Relaxed surfaces of CuAlOTe (P4/nmm)

Miller indices refer to the conventional cell with roughly a = 3.6 Å, c = 9.5 Å. A slab's termination, or an adsorbate's site, needn't be the most stable one. Unless it was free, the lattice is the bulk crystal's, which may come from another functional.

A (101) slab (16 Al, 16 Cu, 16 O and 16 Te atoms), relaxed in r2SCAN with the first 24 atoms held:
64
Lattice="7.1789 0 0 0 10.4641 0 0 0 27.7467" pbc="T T F"
O 0.897 2.462 11.535
O 4.487 2.462 11.535
Cu 2.692 7.694 11.535
Cu 6.282 7.694 11.535
Al 2.692 3.18 11.797
Al 6.282 3.18 11.797
Al 0.897 1.127 12.958
Al 4.487 1.127 12.958
O 2.692 1.846 13.221
O 6.282 1.846 13.221
Cu 0.897 7.078 13.221
Cu 4.487 7.078 13.221
Te 2.692 8.865 13.873
Te 6.282 8.865 13.873
Te 0.897 4.675 14.254
Te 4.487 4.675 14.254
O 0.897 1.23 14.906
O 4.487 1.23 14.906
Cu 2.692 6.462 14.906
Cu 6.282 6.462 14.906
Al 2.692 1.949 15.169
Al 6.282 1.949 15.169
Al 0.897 10.36 16.33
Al 4.487 10.36 16.33
Te 1.044 7.05 7.336
Te 4.34 7.05 7.336
Cu 2.692 8.964 7.799
Te 2.692 1.029 7.94
O 0.885 3.943 8.375
O 4.499 3.943 8.375
Al 2.692 4.758 8.595
Al 6.282 4.466 8.668
Cu 6.282 6.854 9.073
Al 0.999 2.554 9.548
Al 4.385 2.554 9.548
Cu 1.106 8.366 9.649
Cu 4.279 8.366 9.649
O 6.282 2.943 9.831
O 2.692 3.334 9.98
Te 6.282 9.895 10.072
Te 0.906 5.864 10.98
Te 4.478 5.864 10.98
Te 2.692 10.147 11.059
Cu 0.829 8.087 15.765
Cu 4.555 8.087 15.765
Cu 2.692 4.021 16.28
O 2.692 0.621 16.443
Cu 6.282 3.976 16.374
O 6.282 0.687 16.575
Cu 0.921 5.687 16.759
Cu 4.463 5.687 16.759
Te 2.692 7.498 17.427
Te 6.282 7.228 17.627
Al 6.282 1.873 18.001
O 1.061 0.145 18.179
O 4.323 0.145 18.179
Al 2.692 0.923 18.283
Te 1.03 3.629 18.394
Te 4.354 3.629 18.394
O 6.282 1.14 19.626
Al 0.689 0.156 19.925
Al 4.695 0.156 19.925
O 2.692 0.557 20.067
Te 6.282 9.02 21.264

A (101) slab (8 Al, 8 Cu, 8 O and 8 Te atoms, net moment 2.3 μB), relaxed in r2SCAN with the first 10 atoms held:
32
Lattice="3.5895 0 0 0 10.4641 0 0 0 27.3662" pbc="T T F"
Al 2.692 3.18 11.417
Al 0.897 1.127 12.578
O 2.692 1.846 12.84
Cu 0.897 7.078 12.84
Te 2.692 8.865 13.493
Te 0.897 4.675 13.873
O 0.897 1.23 14.526
Cu 2.692 6.462 14.526
Al 2.692 1.949 14.788
Al 0.897 10.36 15.949
Te 0.897 7.009 6.54
Cu 2.692 8.621 7.264
O 0.897 3.675 7.964
Al 2.692 4.402 8.195
Cu 0.897 8.429 8.916
Te 2.692 0.061 9.003
Al 0.897 2.37 9.259
O 2.692 3.161 9.596
Te 0.897 6.384 10.407
Cu 2.692 8.35 10.814
O 0.897 2.417 11.168
O 2.692 0.659 16.198
Cu 0.897 5.19 16.552
Te 2.692 7.157 16.959
O 0.897 10.38 17.77
Al 2.692 0.707 18.107
Te 0.897 3.016 18.364
Cu 2.692 5.112 18.45
Al 0.897 9.138 19.171
O 2.692 9.865 19.402
Cu 0.897 4.919 20.102
Te 2.692 6.532 20.826

A (210) slab (14 Al, 14 Cu, 14 O and 14 Te atoms), relaxed in r2SCAN with the first 24 atoms held:
56
Lattice="8.0263 0 0 0 9.8292 0 0 0 26.2994" pbc="T T F"
Cu 1.204 0 11.143
Te 5.217 1.903 11.143
O 1.204 4.915 11.143
Al 5.217 5.68 11.143
Cu 3.612 0 11.946
Al 7.625 4.149 11.946
O 3.612 4.915 11.946
Te 7.625 7.926 11.946
Cu 6.02 0 12.748
Te 2.007 1.903 12.748
O 6.02 4.915 12.748
Al 2.007 5.68 12.748
Cu 0.401 0 13.551
Al 4.414 4.149 13.551
O 0.401 4.915 13.551
Te 4.414 7.926 13.551
Cu 2.809 0 14.354
Te 6.822 1.903 14.354
O 2.809 4.915 14.354
Al 6.822 5.68 14.354
Cu 5.217 0 15.156
Al 1.204 4.149 15.156
O 5.217 4.915 15.156
Te 1.204 7.926 15.156
Te 1.37 6.189 6.286
Te 5.032 7.468 7.466
Al 0.511 4.423 7.887
O 7.026 3.676 8.009
Al 3.243 5.646 8.208
Cu 1.742 7.766 8.306
Cu 7.16 8.322 8.4
Te 0.789 0.367 8.545
O 2.031 4.234 8.763
Al 5.897 3.737 9.282
O 4.296 4.67 9.484
Cu 5.462 7.854 10.148
Cu 6.902 0.157 10.277
Al 2.668 4.167 10.46
O 6.662 4.736 10.493
Te 2.877 7.624 10.617
Te 3.544 2.206 15.683
O 7.786 5.093 15.806
Al 3.753 5.662 15.839
Cu 7.546 9.672 16.023
Cu 0.959 1.975 16.152
O 2.125 5.159 16.815
Al 0.524 6.092 17.017
O 4.39 5.595 17.537
Te 5.632 9.462 17.754
Cu 7.287 1.507 17.899
Cu 4.679 2.063 17.993
Al 3.178 4.183 18.091
O 7.421 6.153 18.29
Al 5.91 5.407 18.413
Te 1.389 2.361 18.833
Te 5.051 3.64 20.013

A (211) slab (14 Al, 14 Cu, 14 O and 14 Te atoms), relaxed in r2SCAN with the first 22 atoms held:
56
Lattice="8.0263 0 0 -3.2105 9.9594 0 0 0 25.1711" pbc="T T F"
Cu 2.007 0.97 10.605
O 4.414 5.95 10.605
Al 0.401 5.195 10.729
Al 2.809 6.834 11.274
Cu 4.414 1.1 11.397
O -1.204 6.079 11.397
Te -2.809 9.181 11.704
Te 2.809 3.107 11.883
Cu 6.822 1.229 12.189
O 1.204 6.209 12.189
Al 5.217 5.454 12.313
Al -0.401 7.093 12.858
Cu 1.204 1.358 12.982
O 3.612 6.338 12.982
Te 2.007 9.44 13.288
Te -0.401 3.366 13.467
Cu 3.612 1.488 13.774
O -2.007 6.467 13.774
Al 2.007 5.712 13.897
Al 4.414 7.352 14.443
Cu 6.02 1.617 14.566
O 0.401 6.597 14.566
Te 4.801 2.299 6.659
O 2.467 5.384 7.326
Te 0.667 1.896 7.531
Al 3.872 4.496 7.584
Cu -2.912 9.307 8.096
Al 6.766 3.723 8.201
O 5.412 5.045 8.26
Al 1.233 6.055 8.312
Te -0.736 8 8.289
Cu 2.942 2.01 8.578
O -0.108 4.928 8.944
Cu 5.087 1.102 9.028
Te 2.832 8.733 9.055
Al 5.808 6.273 9.567
Cu 7.612 0.914 9.756
O 1.81 5.995 9.972
Te 6.123 2.973 10.616
Te -1.308 9.574 14.555
O 3.006 6.552 15.199
Cu 0.414 1.673 15.415
Al -0.992 6.274 15.605
Cu 2.939 1.486 16.143
Te 1.984 3.814 16.117
O 4.924 7.618 16.227
Cu 5.084 0.577 16.593
Te 5.552 4.547 16.882
Al 3.583 6.492 16.859
O -0.596 7.502 16.911
Al -1.95 8.824 16.97
Cu -0.299 3.239 17.075
Te 7.359 0.691 17.64
Al 0.944 8.051 17.587
O 2.348 7.163 17.846
Te 3.225 0.288 18.512
